Relaxed surfaces of NaSe (P63/mmc)

Miller indices refer to the conventional cell with roughly a = 4.6 Å, c = 10.6 Å. A slab's termination, or an adsorbate's site, needn't be the most stable one. Unless it was free, the lattice is the bulk crystal's, which may come from another functional.

A (10-10) slab (12 Na and 12 Se atoms), relaxed in r2SCAN+rVV10:
24
Lattice="4.6266 0 0 0 10.6649 0 0 0 28.1757" pbc="T T F"
Na 2.313 2.666 7.718
Se 0 1.432 8.859
Se 0 3.9 8.859
Na 2.313 0.013 10.224
Na 2.313 5.319 10.224
Se 0 6.786 11.298
Se 0 9.211 11.298
Na 0 2.666 11.525
Na 2.313 7.999 12.651
Se 2.313 1.446 12.85
Se 2.313 3.887 12.85
Na 0 0 14.088
Na 0 5.332 14.088
Se 2.313 6.778 15.326
Se 2.313 9.219 15.326
Na 2.313 2.666 15.524
Na 0 7.999 16.651
Se 0 1.454 16.878
Se 0 3.879 16.878
Na 2.313 5.345 17.951
Na 2.313 10.652 17.951
Se 0 6.765 19.316
Se 0 9.233 19.316
Na 2.313 7.999 20.458

A (0001) slab (8 Na and 8 Se atoms), relaxed in r2SCAN+rVV10:
16
Lattice="4.6266 0 0 0 8.0134 0 0 0 25.4849" pbc="T T F"
Na 0 0.009 8.051
Se 2.313 6.588 8.797
Se 0 2.656 8.91
Na 0 5.233 10.018
Na 2.313 1.451 10.107
Se 2.313 6.734 11.226
Se 0 2.643 11.354
Na 2.313 4.029 12.74
Na 0 7.991 12.745
Se 2.313 1.364 14.131
Se 0 5.287 14.259
Na 0 2.556 15.378
Na 2.313 6.788 15.467
Se 2.313 1.351 16.575
Se 0 5.432 16.688
Na 2.313 3.998 17.434

A (10-11) slab (24 Na and 24 Se atoms), relaxed in r2SCAN+rVV10:
48
Lattice="9.2531 0 0 2.3133 11.3927 0 0 0 26.0723" pbc="T T F"
Na 9.264 5.297 7.784
Na 2.364 1.746 7.858
Na 6.88 1.76 7.874
Se 9.254 0.281 8.525
Se 4.617 0.201 8.645
Se 9.254 2.665 9.181
Se 6.925 5.833 9.156
Se 2.333 5.853 9.182
Se 4.615 2.591 9.293
Na 4.621 9.839 9.447
Na 9.261 9.894 9.423
Se 6.979 8.135 9.916
Se 2.278 8.142 9.974
Na 4.64 6.49 10.745
Na 9.243 6.533 10.884
Na 2.323 3.613 11.137
Na 6.929 3.619 11.121
Na 9.268 0.623 11.443
Na 4.612 0.617 11.514
Se 9.271 10.416 12.326
Se 4.608 10.39 12.393
Se 4.646 4.431 12.941
Se 9.232 4.41 12.98
Na 6.946 8.578 13.011
Se 2.294 1.325 13.132
Se 6.961 1.346 13.093
Na 2.308 8.571 13.062
Se 9.235 6.733 13.746
Se 4.645 6.759 13.68
Na 2.327 5.14 14.559
Na 6.925 5.133 14.63
Na 4.617 2.143 14.935
Na 9.263 2.137 14.951
Na 9.263 10.616 15.188
Na 4.613 10.659 15.327
Se 6.975 9.007 16.098
Se 2.274 9.014 16.157
Na 4.632 7.31 16.625
Na 9.246 7.255 16.649
Se 2.325 3.165 16.779
Se 6.939 3.091 16.892
Se 2.328 11.316 16.916
Se 6.92 11.296 16.89
Se 2.322 5.555 17.428
Se 6.938 5.475 17.547
Na 4.575 4.01 18.215
Na 9.313 3.996 18.198
Na 6.929 0.46 18.289

A (21-30) slab (28 Na and 28 Se atoms), relaxed in r2SCAN+rVV10:
56
Lattice="10.6649 0 0 0 12.2407 0 0 0 25.9256" pbc="T T F"
Na 2.666 9.484 7.597
Se 1.449 6.936 7.943
Se 3.883 6.936 7.943
Na 5.478 4.59 8.58
Na 10.52 4.59 8.58
Se 6.776 2.009 8.923
Se 9.221 2.009 8.923
Na 2.666 1.547 9.021
Na 7.999 11.746 9.403
Se 1.437 11.272 9.54
Se 3.895 11.272 9.54
Na 0.151 8.633 10.01
Na 5.182 8.633 10.01
Na 2.666 6.077 10.438
Se 6.788 6.271 10.514
Se 9.209 6.271 10.514
Se 1.437 3.418 10.839
Se 3.895 3.418 10.839
Na 7.999 3.643 10.97
Na 5.393 0.919 11.426
Na 10.604 0.919 11.426
Se 6.773 10.529 11.765
Se 9.225 10.529 11.765
Na 2.666 10.479 12.084
Se 1.449 7.816 12.492
Se 3.884 7.816 12.492
Na 7.999 7.952 12.537
Na 0 5.246 12.963
Na 5.332 5.246 12.963
Na 2.666 2.54 13.389
Se 6.781 2.676 13.434
Se 9.216 2.676 13.434
Na 7.999 0.013 13.842
Se 1.44 12.204 14.16
Se 3.892 12.204 14.16
Na 0.061 9.574 14.5
Na 5.272 9.574 14.5
Na 2.666 6.849 14.956
Se 6.77 7.074 15.086
Se 9.228 7.074 15.086
Se 1.456 4.221 15.411
Se 3.877 4.221 15.411
Na 7.999 4.415 15.487
Na 5.483 1.859 15.915
Na 10.514 1.859 15.915
Se 6.769 11.461 16.385
Se 9.228 11.461 16.385
Na 2.666 10.987 16.523
Na 7.999 8.945 16.904
Se 1.444 8.483 17.003
Se 3.889 8.483 17.003
Na 0.145 5.902 17.346
Na 5.187 5.902 17.346
Se 6.782 3.556 17.983
Se 9.216 3.556 17.983
Na 7.999 1.008 18.328
